Relaxed structures: PtO2 on SnS

In the stack, the two sheets are strained by up to about 3% to share a cell.

The stack (O36Pt18S18Sn18), relaxed in r2SCAN+rVV10:
90
Lattice="9.4546 0 0 2.8703 16.2201 0 0 0 21.6565" pbc="T T F"
Sn 2.96 0.832 7.012
Sn 8.534 2.63 7.013
Sn 4.65 4.437 7.012
Sn 10.218 6.232 7.021
Sn 6.335 8.021 7.008
Sn 2.442 9.836 7.03
Sn 8.023 11.637 7.001
Sn 4.134 13.435 7.021
Sn 9.719 15.25 7.003
S 9.282 0.075 7.399
S 5.394 1.895 7.394
S 1.512 3.686 7.415
S 7.088 5.477 7.402
S 3.186 7.296 7.423
S 8.767 9.087 7.375
S 4.876 10.884 7.412
S 10.448 12.697 7.391
S 6.573 14.492 7.366
S 2.632 0.966 9.569
S 8.209 2.78 9.566
S 4.311 4.59 9.569
S 9.872 6.387 9.581
S 5.994 8.157 9.562
S 2.074 10.004 9.595
S 7.671 11.778 9.555
S 3.807 13.581 9.582
S 9.372 15.417 9.557
Sn 5.77 1.748 9.947
Sn 9.1 8.937 9.936
Sn 6.935 14.346 9.91
Sn 1.881 3.528 9.965
Sn 7.439 5.327 9.962
Sn 3.558 7.125 9.98
Sn 5.245 10.702 9.959
Sn 10.801 12.557 9.953
Sn 3.053 16.139 9.957
O 3.396 3.764 12.747
O 6.561 3.763 12.746
O 4.935 6.472 12.734
O 8.095 6.473 12.747
O 6.471 9.186 12.749
O 9.628 9.175 12.747
O 1.866 1.068 12.771
O 5.023 1.055 12.762
O 8.173 1.066 12.761
O 9.704 3.771 12.759
O 1.792 6.468 12.757
O 3.329 9.171 12.758
O 4.851 11.886 12.771
O 7.995 11.887 12.766
O 11.153 11.879 12.751
O 3.217 14.589 12.769
O 6.366 14.584 12.781
O 9.518 14.582 12.766
Pt 0.301 0.173 13.716
Pt 3.453 0.174 13.724
Pt 6.61 0.168 13.711
Pt 1.832 2.876 13.709
Pt 4.985 2.874 13.696
Pt 8.139 2.873 13.705
Pt 3.37 5.575 13.693
Pt 6.518 5.575 13.689
Pt 9.675 5.577 13.704
Pt 1.757 8.275 13.704
Pt 4.905 8.278 13.694
Pt 8.049 8.28 13.697
Pt 3.279 10.978 13.709
Pt 6.432 10.983 13.71
Pt 9.577 10.986 13.704
Pt 4.797 13.687 13.727
Pt 7.956 13.685 13.719
Pt 11.101 13.69 13.708
O 6.566 1.977 14.642
O 1.807 4.684 14.646
O 4.949 4.682 14.632
O 8.098 4.683 14.639
O 3.352 7.372 14.642
O 6.481 7.381 14.636
O 9.632 7.386 14.637
O 4.875 10.072 14.649
O 8.011 10.089 14.647
O 11.159 10.084 14.636
O 3.216 12.788 14.649
O 3.412 1.993 14.65
O 9.72 1.982 14.655
O 6.391 12.784 14.658
O 9.539 12.791 14.656
O 4.742 15.504 14.664
O 7.913 15.493 14.654
O 11.06 15.491 14.657
